Relaxed structures: Pm-3m NbRh3(111) on Fm-3m Cu(111)

3 cells of NbRh3(111) on 13 of Cu(111), with [11-2] along [3-41]; the film is strained by −3.7% and −3.7% in the plane and +2.4% along its normal. The learned potential PET-MAD placed the film on the substrate, for up to three pairs of terminations. DFT then relaxed up to 6 Å on each side of the interface, with the rest of the substrate held and the rest of the film rigid, and the same atoms of each slab alone.

The interface (78 Cu, 18 Nb and 54 Rh atoms), relaxed in r2SCAN+rVV10:
150
Lattice="-2.5239 8.7432 0 -6.3098 -6.5574 0 0 0 38.4" pbc="T T F"
Cu -6.309 -3.648 7.309
Cu -3.785 -3.648 7.309
Cu -7.571 -1.462 7.309
Cu -5.047 -1.462 7.309
Cu -2.523 -1.462 7.309
Cu -6.309 0.724 7.309
Cu -3.785 0.724 7.309
Cu -1.261 0.724 7.309
Cu -7.571 2.909 7.309
Cu -5.047 2.909 7.309
Cu -2.523 2.909 7.309
Cu -3.785 5.095 7.309
Cu -2.523 7.281 7.309
Cu -6.31 -5.106 9.337
Cu -5.048 -2.92 9.337
Cu -6.31 -0.734 9.337
Cu -3.786 -0.734 9.337
Cu -1.262 -0.734 9.337
Cu -7.572 1.452 9.337
Cu -5.048 1.452 9.337
Cu -2.524 1.452 9.337
Cu -6.31 3.638 9.337
Cu -3.786 3.638 9.337
Cu -1.262 3.638 9.337
Cu -5.048 5.823 9.337
Cu -2.524 5.823 9.337
Cu -5.043 -4.369 11.37
Cu -6.305 -2.184 11.37
Cu -3.781 -2.184 11.37
Cu -7.567 0.002 11.37
Cu -5.043 0.002 11.37
Cu -2.519 0.002 11.37
Cu -8.829 2.188 11.37
Cu -6.305 2.188 11.37
Cu -3.781 2.188 11.37
Cu -1.257 2.188 11.37
Cu -5.043 4.374 11.37
Cu -2.519 4.374 11.37
Cu -3.781 6.559 11.37
Cu -6.315 -3.64 13.433
Cu -3.799 -3.633 13.415
Cu -7.565 -1.458 13.413
Cu -5.048 -1.44 13.42
Cu -2.531 -1.44 13.408
Cu -6.323 0.733 13.425
Cu -1.276 0.746 13.432
Cu -3.795 0.755 13.421
Cu -7.596 2.913 13.422
Cu -5.073 2.921 13.412
Cu -2.529 2.928 13.431
Cu -3.798 5.106 13.406
Cu -2.533 7.286 13.415
Cu -3.838 3.645 15.445
Cu -2.513 5.798 15.434
Cu -5.061 5.863 15.436
Cu -6.328 -5.085 15.513
Cu -5.052 -2.872 15.474
Cu -6.3 -0.719 15.479
Cu -3.772 -0.664 15.454
Cu -1.251 -0.715 15.452
Cu -7.59 1.45 15.484
Cu -5.084 1.481 15.474
Cu -2.542 1.493 15.505
Cu -6.372 3.659 15.451
Cu -1.263 3.652 15.494
Cu -5.176 4.426 17.43
Cu -3.705 6.502 17.431
Cu -3.737 -2.034 17.477
Cu -7.573 -0.075 17.515
Cu -5.033 0.041 17.543
Cu -2.38 0.007 17.543
Cu -6.358 2.233 17.533
Cu -2.649 4.253 17.512
Cu -5.094 -4.216 17.564
Cu -6.363 -2.146 17.561
Cu -8.749 2.19 17.561
Cu -3.871 2.152 17.558
Cu -1.276 2.188 17.565
Rh -6.578 -3.441 19.785
Rh -4.057 -2.761 19.807
Rh -5.965 -0.86 19.76
Rh -0.941 0.608 19.786
Rh -7.832 0.992 19.773
Rh -5.301 1.662 19.777
Rh -2.755 2.43 19.801
Rh -4.627 4.243 19.809
Rh -4.108 6.804 19.822
Nb -3.461 -0.15 19.937
Nb -7.199 3.477 19.935
Nb -2.142 5.008 19.939
Nb -5.529 -2.327 21.939
Nb -4.266 2.773 21.945
Nb -3.013 7.877 21.932
Rh -6.163 -4.878 22.093
Rh -3.016 -1.606 22.106
Rh -7.418 -0.495 22.092
Rh -4.909 0.223 22.11
Rh -2.378 0.957 22.094
Rh -6.785 2.037 22.101
Rh -1.741 3.504 22.089
Rh -6.153 4.591 22.1
Rh -3.638 5.333 22.108
Rh -5.115 -3.783 24.339
Rh -7.004 -1.965 24.337
Rh -4.487 -1.239 24.345
Rh -1.957 -0.508 24.338
Rh -3.852 1.318 24.347
Rh -8.271 2.407 24.341
Rh -5.74 3.134 24.342
Rh -3.222 3.864 24.341
Rh -2.591 6.419 24.346
Nb -6.375 0.587 24.401
Nb -1.326 2.043 24.394
Nb -5.113 5.686 24.4
Rh -6.586 -3.42 26.609
Rh -4.062 -2.691 26.609
Rh -5.955 -0.87 26.609
Nb -3.431 -0.141 26.609
Rh -0.907 0.587 26.609
Rh -7.848 0.951 26.609
Rh -5.324 1.68 26.609
Rh -2.8 2.409 26.609
Nb -7.216 3.502 26.609
Rh -4.693 4.23 26.609
Nb -2.169 4.959 26.609
Rh -4.062 6.78 26.609
Rh -6.163 -4.879 28.861
Rh -3.011 -1.595 28.861
Rh -7.43 -0.507 28.86
Rh -4.901 0.222 28.861
Rh -2.382 0.95 28.86
Rh -6.797 2.048 28.861
Rh -1.749 3.505 28.861
Rh -6.168 4.593 28.86
Rh -3.639 5.322 28.861
Nb -5.535 -2.324 28.974
Nb -4.273 2.776 28.974
Nb -3.011 7.876 28.974
Nb -6.374 0.587 31.043
Nb -1.326 2.044 31.043
Nb -5.112 5.688 31.043
Rh -5.12 -3.774 31.131
Rh -6.996 -1.96 31.132
Rh -4.486 -1.243 31.134
Rh -1.948 -0.503 31.132
Rh -3.858 1.326 31.131
Rh -8.272 2.4 31.134
Rh -5.734 3.14 31.132
Rh -3.224 3.857 31.134
Rh -2.596 6.426 31.131

The strained slab of Pm-3m NbRh3(111) alone (18 Nb and 54 Rh atoms), relaxed in r2SCAN+rVV10:
72
Lattice="-2.5239 8.7432 0 -6.3098 -6.5574 0 0 0 25.6" pbc="T T F"
Rh -6.595 -3.435 7.131
Rh -4.084 -2.706 7.145
Rh -5.965 -0.891 7.132
Rh -0.917 0.566 7.132
Rh -7.87 0.937 7.146
Rh -5.333 1.666 7.131
Rh -2.822 2.394 7.145
Rh -4.703 4.209 7.132
Rh -4.071 6.766 7.131
Nb -3.44 -0.158 7.253
Nb -7.225 3.485 7.253
Nb -2.177 4.942 7.253
Nb -5.545 -2.345 9.26
Nb -4.283 2.756 9.26
Nb -3.021 7.856 9.26
Rh -6.175 -4.895 9.423
Rh -3.019 -1.619 9.423
Rh -7.434 -0.522 9.423
Rh -4.913 0.205 9.423
Rh -2.387 0.936 9.423
Rh -6.805 2.024 9.423
Rh -1.757 3.482 9.423
Rh -6.173 4.579 9.423
Rh -3.651 5.306 9.423
Rh -5.129 -3.797 11.66
Rh -7.016 -1.981 11.661
Rh -4.5 -1.254 11.66
Rh -1.968 -0.523 11.661
Nb -6.387 0.57 11.707
Rh -3.867 1.303 11.66
Nb -1.339 2.027 11.708
Rh -8.286 2.389 11.66
Rh -5.754 3.12 11.661
Rh -3.238 3.846 11.66
Nb -5.125 5.67 11.708
Rh -2.605 6.404 11.66
Rh -6.596 -3.437 13.927
Rh -4.072 -2.709 13.927
Rh -5.965 -0.887 13.927
Nb -3.441 -0.159 13.927
Rh -0.918 0.57 13.927
Rh -7.858 0.934 13.927
Rh -5.334 1.663 13.927
Rh -2.81 2.391 13.927
Nb -7.227 3.484 13.927
Rh -4.703 4.213 13.927
Nb -2.18 4.941 13.927
Rh -4.072 6.763 13.927
Rh -6.174 -4.896 16.179
Rh -3.022 -1.613 16.179
Rh -7.441 -0.525 16.178
Rh -4.912 0.204 16.179
Rh -2.393 0.933 16.178
Rh -6.808 2.03 16.179
Rh -1.76 3.487 16.179
Rh -6.179 4.576 16.178
Rh -3.65 5.304 16.179
Nb -5.546 -2.342 16.292
Nb -4.284 2.758 16.292
Nb -3.022 7.858 16.292
Rh -5.131 -3.791 18.449
Nb -6.384 0.57 18.361
Rh -3.869 1.309 18.449
Nb -1.337 2.027 18.361
Nb -5.122 5.67 18.361
Rh -2.607 6.409 18.449
Rh -7.007 -1.978 18.45
Rh -4.497 -1.261 18.452
Rh -1.959 -0.521 18.45
Rh -8.283 2.382 18.452
Rh -5.745 3.122 18.45
Rh -3.235 3.84 18.452
